Relaxed structures from a DFT study of octafluorocyclobutane adsorbed on fluorinated α-Al2O3(0001), with 15.3 bridging F per nm²

They can include metastable forms and reference structures, such as a clean host or a free molecule. Learned potentials proposed many of the starting structures, and made any amorphous part.

The free adsorbate (C4F8), relaxed in r2SCAN+rVV10:
12
C4F8
F -2.008 0.879 -0.434
C -0.927 0.544 0.266
F -1.041 0.974 1.53
C 0.455 0.941 -0.364
F 0.349 1.205 -1.673
F 1.12 1.917 0.25
C 0.973 -0.518 -0.102
F 1.747 -0.584 0.989
F 1.57 -1.121 -1.128
C -0.501 -0.967 0.199
F -1.055 -1.594 -0.847
F -0.682 -1.676 1.311

A slab (Al42C4F50O42), relaxed in r2SCAN+rVV10 with the first 28 atoms held:
138
Lattice="12.5758 0 0 -6.2879 10.891 0 0 0 27" pbc="T T F"
F 10.91 0.639 5
F 1.387 1.123 5.001
F 3.873 1.349 5.001
F 6.419 2.195 5.001
F 9.472 2.679 5
F -0.618 2.905 5
F 1.928 3.751 5
F 4.981 4.235 5
F 7.466 4.461 5
F -2.563 5.307 5
F 0.489 5.791 5
F 2.975 6.017 5
F 5.521 6.863 5
F -4.002 7.347 5
F -1.516 7.573 5
F 1.03 8.419 5.001
F 4.082 8.903 5
F 6.568 9.129 5
F -3.462 9.975 5
F -0.409 10.459 5
F 2.077 10.684 5
Al 5.391 1.038 5.824
Al 0.899 2.593 5.824
Al 8.984 4.149 5.824
Al 4.492 5.705 5.824
Al 0.001 7.261 5.824
Al -4.49 8.817 5.824
Al 3.594 10.373 5.824
Al 2.696 0.519 6.153
Al 10.78 2.075 6.153
Al 6.289 3.631 6.153
Al 1.797 5.186 6.152
Al -2.694 6.742 6.152
Al 5.391 8.298 6.152
Al 0.899 9.854 6.153
O 4.28 0.076 7.066
O 6.778 0.556 7.066
O 9.605 0.924 7.066
O -0.212 1.632 7.066
O 2.287 2.112 7.066
O 5.114 2.48 7.066
O 7.873 3.188 7.066
O 10.371 3.668 7.066
O 0.622 4.036 7.066
O 3.382 4.744 7.065
O 5.88 5.224 7.066
O 8.707 5.591 7.066
O -1.11 6.3 7.066
O 1.388 6.779 7.066
O 4.215 7.148 7.065
O 6.975 7.856 7.066
O -3.103 8.335 7.066
O -0.277 8.703 7.066
O 2.483 9.411 7.066
O 4.982 9.891 7.066
O -4.768 10.259 7.066
Al 0.001 0 7.881
Al 8.085 1.556 7.881
Al 3.594 3.112 7.881
Al -0.897 4.668 7.881
Al 7.187 6.224 7.881
Al 2.696 7.779 7.88
Al -1.796 9.335 7.881
Al 5.39 1.038 8.426
Al 0.898 2.594 8.425
Al 8.984 4.149 8.426
Al 4.493 5.705 8.425
Al 0 7.261 8.425
Al -4.491 8.816 8.425
Al 3.594 10.372 8.425
O 8.362 0.113 9.24
O 11.188 0.483 9.242
O 1.112 0.961 9.241
O 3.87 1.669 9.241
O 6.697 2.038 9.241
O 9.197 2.517 9.242
O -0.621 3.225 9.242
O 2.206 3.594 9.24
O 4.706 4.073 9.242
O 7.463 4.78 9.242
O -2.286 5.151 9.243
O 0.214 5.628 9.241
O 2.972 6.336 9.239
O 5.799 6.706 9.242
O 8.299 7.184 9.241
O -1.518 7.893 9.244
O 1.306 8.262 9.241
O 3.807 8.741 9.242
O 6.565 9.448 9.242
O -3.185 9.818 9.24
O -0.684 10.296 9.243
Al 2.694 0.52 10.161
Al 10.78 2.075 10.163
Al 6.289 3.63 10.163
Al 1.798 5.185 10.16
Al -2.695 6.743 10.164
Al 5.39 8.298 10.163
Al 0.9 9.855 10.158
Al 0 0 10.476
Al 8.086 1.556 10.476
Al 3.594 3.111 10.476
Al -0.897 4.669 10.477
Al 7.187 6.223 10.476
Al 2.695 7.779 10.476
Al -1.799 9.337 10.477
F 7.056 0.401 11.306
F 9.6 1.242 11.311
F -0.486 1.468 11.311
F 2.563 1.958 11.309
F 5.109 2.797 11.31
F 7.599 3.023 11.311
F -1.926 3.513 11.311
F 0.617 4.354 11.31
F 3.108 4.58 11.309
F 6.158 5.068 11.311
F 8.701 5.91 11.311
F -1.383 6.138 11.312
F 1.668 6.621 11.304
F 4.209 7.466 11.311
F 6.7 7.691 11.311
F -2.83 8.182 11.307
F -0.283 9.025 11.317
F 2.206 9.246 11.311
F 5.259 9.736 11.311
F -4.773 10.578 11.309
F -2.285 10.807 11.306
F 0.678 7.617 13.688
F -0.826 10.652 13.708
F -1.463 8.057 13.867
F 1.29 10.2 14.063
C -0.237 8.341 14.328
C 0.029 9.89 14.388
C -0.165 8.284 15.897
C -0.195 9.853 15.943
F 1.004 7.791 16.326
F -1.401 10.323 16.287
F -1.177 7.664 16.502
F 0.752 10.431 16.68

A slab (Al42C4F50O42), relaxed in r2SCAN+rVV10 with the first 28 atoms held:
138
Lattice="12.5758 0 0 -6.2879 10.891 0 0 0 27" pbc="T T F"
F 10.91 0.639 5
F 1.387 1.123 5.001
F 3.873 1.349 5.001
F 6.419 2.195 5.001
F 9.472 2.679 5
F -0.618 2.905 5
F 1.928 3.751 5
F 4.981 4.235 5
F 7.466 4.461 5
F -2.563 5.307 5
F 0.489 5.791 5
F 2.975 6.017 5
F 5.521 6.863 5
F -4.002 7.347 5
F -1.516 7.573 5
F 1.03 8.419 5.001
F 4.082 8.903 5
F 6.568 9.129 5
F -3.462 9.975 5
F -0.409 10.459 5
F 2.077 10.684 5
Al 5.391 1.038 5.824
Al 0.899 2.593 5.824
Al 8.984 4.149 5.824
Al 4.492 5.705 5.824
Al 0.001 7.261 5.824
Al -4.49 8.817 5.824
Al 3.594 10.373 5.824
Al 2.696 0.519 6.153
Al 10.78 2.074 6.153
Al 6.289 3.631 6.153
Al 1.797 5.186 6.152
Al -2.694 6.742 6.152
Al 5.391 8.298 6.152
Al 0.899 9.854 6.153
O 4.28 0.076 7.066
O 6.778 0.556 7.066
O 9.605 0.924 7.066
O -0.212 1.632 7.066
O 2.287 2.112 7.066
O 5.114 2.48 7.066
O 7.873 3.188 7.066
O 10.371 3.668 7.066
O 0.622 4.035 7.066
O 3.381 4.744 7.065
O 5.88 5.224 7.065
O 8.707 5.591 7.066
O -1.11 6.299 7.066
O 1.389 6.779 7.065
O 4.215 7.147 7.065
O 6.975 7.856 7.066
O -3.103 8.335 7.065
O -0.276 8.703 7.065
O 2.483 9.412 7.066
O 4.982 9.892 7.065
O -4.768 10.259 7.066
Al 0.001 0 7.881
Al 8.085 1.556 7.882
Al 3.594 3.112 7.88
Al -0.898 4.668 7.881
Al 7.187 6.224 7.88
Al 2.695 7.779 7.879
Al -1.796 9.335 7.881
Al 5.39 1.038 8.425
Al 0.899 2.593 8.426
Al 8.984 4.149 8.426
Al 4.492 5.705 8.425
Al 0 7.26 8.425
Al -4.49 8.817 8.425
Al 3.594 10.373 8.425
O 8.362 0.114 9.241
O 11.188 0.482 9.242
O 1.113 0.961 9.242
O 3.87 1.669 9.241
O 6.697 2.038 9.242
O 9.196 2.517 9.244
O -0.622 3.224 9.242
O 2.205 3.595 9.242
O 4.705 4.074 9.239
O 7.463 4.78 9.242
O -2.286 5.15 9.242
O 0.214 5.629 9.242
O 2.972 6.336 9.241
O 5.799 6.706 9.241
O 8.299 7.184 9.242
O -1.52 7.891 9.241
O 1.308 8.261 9.238
O 3.809 8.739 9.239
O 6.565 9.448 9.242
O -3.184 9.817 9.241
O -0.684 10.296 9.24
Al 2.696 0.519 10.162
Al 10.779 2.074 10.164
Al 6.288 3.631 10.161
Al 1.797 5.187 10.163
Al -2.694 6.742 10.163
Al 5.391 8.298 10.162
Al 0.9 9.852 10.158
Al 0.001 0 10.476
Al 8.083 1.555 10.48
Al 3.593 3.113 10.474
Al -0.898 4.667 10.476
Al 7.187 6.224 10.476
Al 2.697 7.779 10.474
Al -1.795 9.334 10.477
F 7.052 0.397 11.308
F 9.598 1.242 11.313
F -0.486 1.468 11.312
F 2.567 1.957 11.312
F 5.108 2.803 11.305
F 7.596 3.023 11.313
F -1.926 3.512 11.312
F 0.617 4.355 11.311
F 3.107 4.581 11.31
F 6.159 5.069 11.31
F 8.702 5.91 11.311
F -1.383 6.136 11.311
F 1.667 6.627 11.31
F 4.211 7.466 11.31
F 6.702 7.692 11.31
F -2.823 8.18 11.312
F -0.277 9.017 11.304
F 2.216 9.252 11.3
F 5.26 9.736 11.311
F -4.772 10.578 11.311
F -2.281 10.804 11.307
F 5.221 1.249 13.541
F 1.13 9.503 13.811
F -1.536 9.544 13.939
F 7.84 1.237 14.041
C 5.528 0.833 14.774
C 0.656 10.024 14.947
C -0.91 10.167 14.941
C 7.079 0.699 14.996
F 4.885 1.566 15.682
F 1.162 9.378 15.997
F -1.461 9.827 16.11
F 7.465 1.143 16.197

A slab (Al42C4F50O42), relaxed in r2SCAN+rVV10 with the first 28 atoms held:
138
Lattice="12.5758 0 0 -6.2879 10.891 0 0 0 27" pbc="T T F"
F 10.91 0.639 5
F 1.387 1.123 5.001
F 3.873 1.349 5.001
F 6.419 2.195 5.001
F 9.472 2.679 5
F -0.618 2.905 5
F 1.928 3.751 5
F 4.981 4.235 5
F 7.466 4.461 5
F -2.563 5.307 5
F 0.489 5.791 5
F 2.975 6.017 5
F 5.521 6.863 5
F -4.002 7.347 5
F -1.516 7.573 5
F 1.03 8.419 5.001
F 4.082 8.903 5
F 6.568 9.129 5
F -3.462 9.975 5
F -0.409 10.459 5
F 2.077 10.684 5
Al 5.391 1.038 5.824
Al 0.899 2.593 5.824
Al 8.984 4.149 5.824
Al 4.492 5.705 5.824
Al 0.001 7.261 5.824
Al -4.49 8.817 5.824
Al 3.594 10.373 5.824
Al 2.696 0.519 6.153
Al 10.78 2.075 6.153
Al 6.289 3.631 6.153
Al 1.797 5.186 6.152
Al -2.694 6.742 6.152
Al 5.391 8.298 6.152
Al 0.899 9.854 6.153
O 4.28 0.076 7.066
O 6.778 0.556 7.066
O 9.605 0.924 7.066
O -0.212 1.632 7.066
O 2.287 2.112 7.066
O 5.113 2.48 7.066
O 7.873 3.188 7.066
O 10.372 3.668 7.066
O 0.622 4.035 7.065
O 3.382 4.744 7.065
O 5.88 5.224 7.066
O 8.706 5.592 7.066
O -1.11 6.3 7.065
O 1.388 6.779 7.066
O 4.215 7.147 7.065
O 6.975 7.856 7.066
O -3.103 8.335 7.066
O -0.276 8.703 7.066
O 2.483 9.412 7.066
O 4.982 9.892 7.066
O -4.767 10.259 7.066
Al 0.001 0 7.882
Al 8.085 1.556 7.881
Al 3.594 3.112 7.881
Al -0.897 4.668 7.881
Al 7.187 6.224 7.881
Al 2.696 7.78 7.88
Al -1.796 9.335 7.881
Al 5.391 1.037 8.426
Al 0.899 2.593 8.425
Al 8.983 4.15 8.425
Al 4.492 5.705 8.425
Al 0.001 7.261 8.425
Al -4.49 8.817 8.426
Al 3.594 10.372 8.426
O 8.361 0.112 9.241
O 11.189 0.483 9.243
O 1.111 0.961 9.243
O 3.87 1.668 9.241
O 6.697 2.038 9.242
O 9.196 2.517 9.24
O -0.621 3.224 9.242
O 2.206 3.594 9.24
O 4.706 4.073 9.241
O 7.464 4.78 9.242
O -2.286 5.15 9.241
O 0.214 5.629 9.24
O 2.972 6.336 9.24
O 5.799 6.706 9.241
O 8.299 7.185 9.242
O -1.519 7.892 9.242
O 1.307 8.262 9.241
O 3.807 8.739 9.24
O 6.565 9.448 9.241
O -3.184 9.818 9.241
O -0.684 10.296 9.242
Al 2.696 0.519 10.162
Al 10.778 2.075 10.159
Al 6.289 3.631 10.163
Al 1.798 5.186 10.161
Al -2.694 6.742 10.163
Al 5.389 8.297 10.161
Al 0.899 9.854 10.163
Al 8.085 1.555 10.476
Al 3.594 3.112 10.476
Al -0.897 4.667 10.476
Al 7.187 6.224 10.476
Al 2.695 7.779 10.476
Al -1.796 9.336 10.476
Al 6.288 10.889 10.478
F 7.057 0.401 11.311
F 9.601 1.24 11.306
F -0.483 1.471 11.316
F 2.564 1.957 11.308
F 5.109 2.799 11.311
F 7.6 3.024 11.31
F -1.931 3.512 11.306
F 0.619 4.353 11.305
F 3.108 4.58 11.31
F 6.159 5.069 11.311
F 8.701 5.911 11.311
F -1.384 6.134 11.312
F 1.666 6.624 11.309
F 4.21 7.464 11.309
F 6.7 7.692 11.31
F -2.824 8.18 11.311
F -0.281 9.022 11.311
F 2.21 9.247 11.31
F 5.253 9.734 11.304
F -4.772 10.576 11.309
F -2.282 10.804 11.311
F 6.129 10.839 13.729
F -0.33 3.339 13.759
F 1.48 1.385 13.972
F 10.606 1.902 13.994
C 0.258 1.033 14.386
C -0.743 2.246 14.401
C 0.153 0.943 15.952
C -0.625 2.308 15.967
F 5.675 10.81 16.348
F 0.145 3.324 16.375
F 1.313 0.932 16.606
F 10.797 2.306 16.633

A slab (Al42C4F50O42), relaxed in r2SCAN+rVV10 with the first 28 atoms held:
138
Lattice="12.5758 0 0 -6.2879 10.891 0 0 0 27" pbc="T T F"
F 10.91 0.639 5
F 1.387 1.123 5.001
F 3.873 1.349 5.001
F 6.419 2.195 5.001
F 9.472 2.679 5
F -0.618 2.905 5
F 1.928 3.751 5
F 4.981 4.235 5
F 7.466 4.461 5
F -2.563 5.307 5
F 0.489 5.791 5
F 2.975 6.017 5
F 5.521 6.863 5
F -4.002 7.347 5
F -1.516 7.573 5
F 1.03 8.419 5.001
F 4.082 8.903 5
F 6.568 9.129 5
F -3.462 9.975 5
F -0.409 10.459 5
F 2.077 10.684 5
Al 5.391 1.038 5.824
Al 0.899 2.593 5.824
Al 8.984 4.149 5.824
Al 4.492 5.705 5.824
Al 0.001 7.261 5.824
Al -4.49 8.817 5.824
Al 3.594 10.373 5.824
Al 2.696 0.519 6.153
Al 10.78 2.075 6.152
Al 6.289 3.631 6.152
Al 1.797 5.186 6.152
Al -2.694 6.742 6.152
Al 5.39 8.298 6.152
Al 0.899 9.854 6.153
O 4.28 0.076 7.066
O 6.779 0.556 7.066
O 9.605 0.924 7.066
O -0.212 1.632 7.066
O 2.287 2.112 7.066
O 5.114 2.48 7.066
O 7.873 3.188 7.066
O 10.371 3.668 7.065
O 0.622 4.036 7.065
O 3.382 4.743 7.065
O 5.88 5.223 7.065
O 8.706 5.592 7.065
O -1.11 6.3 7.066
O 1.389 6.78 7.065
O 4.215 7.147 7.065
O 6.975 7.856 7.066
O -3.103 8.336 7.066
O -0.276 8.704 7.066
O 2.483 9.412 7.066
O 4.982 9.892 7.066
O -4.768 10.259 7.067
Al 0.001 0 7.882
Al 8.085 1.556 7.881
Al 3.594 3.112 7.881
Al -0.897 4.668 7.881
Al 7.187 6.224 7.88
Al 2.696 7.779 7.881
Al -1.796 9.335 7.881
Al 5.391 1.037 8.425
Al 0.899 2.593 8.425
Al 8.984 4.15 8.425
Al 4.492 5.704 8.424
Al 0.001 7.261 8.425
Al -4.491 8.817 8.425
Al 3.594 10.373 8.425
O 8.362 0.113 9.241
O 11.189 0.481 9.242
O 1.112 0.961 9.241
O 3.87 1.668 9.242
O 6.697 2.038 9.242
O 9.197 2.518 9.24
O -0.621 3.226 9.24
O 2.206 3.594 9.242
O 4.706 4.073 9.241
O 7.464 4.78 9.241
O -2.285 5.151 9.241
O 0.215 5.629 9.241
O 2.971 6.336 9.239
O 5.801 6.704 9.238
O 8.3 7.185 9.241
O -1.519 7.892 9.242
O 1.308 8.262 9.242
O 3.808 8.741 9.241
O 6.564 9.448 9.244
O -3.183 9.817 9.241
O -0.683 10.296 9.242
Al 2.696 0.518 10.162
Al 10.78 2.076 10.16
Al 6.289 3.631 10.163
Al 1.798 5.186 10.162
Al -2.694 6.743 10.162
Al 5.392 8.295 10.156
Al 0.9 9.854 10.162
Al 0.001 0.002 10.479
Al 8.086 1.556 10.476
Al 3.594 3.111 10.476
Al -0.897 4.669 10.476
Al 7.188 6.223 10.476
Al 2.697 7.778 10.476
Al -1.794 9.335 10.476
F 7.059 0.4 11.312
F 9.602 1.244 11.307
F -0.483 1.475 11.304
F 2.565 1.956 11.31
F 5.109 2.798 11.31
F 7.6 3.025 11.31
F -1.927 3.514 11.309
F 0.617 4.354 11.31
F 3.108 4.58 11.31
F 6.158 5.069 11.31
F 8.702 5.911 11.31
F -1.383 6.137 11.31
F 1.669 6.625 11.311
F 4.216 7.454 11.297
F 6.702 7.694 11.306
F -2.824 8.181 11.311
F -0.279 9.022 11.311
F 2.213 9.249 11.309
F 5.256 9.734 11.316
F -4.77 10.573 11.307
F -2.281 10.804 11.31
F 12.504 0.065 13.717
F 3.731 8.631 13.759
F 3.55 10.815 13.828
F 6.38 8.798 14.063
C 4.166 9.746 14.345
C 5.729 9.916 14.398
C 4.127 9.725 15.917
C 5.644 10.13 15.953
F 12.108 0.52 16.298
F 3.917 8.496 16.402
F 3.288 10.593 16.481
F 6.432 9.343 16.683
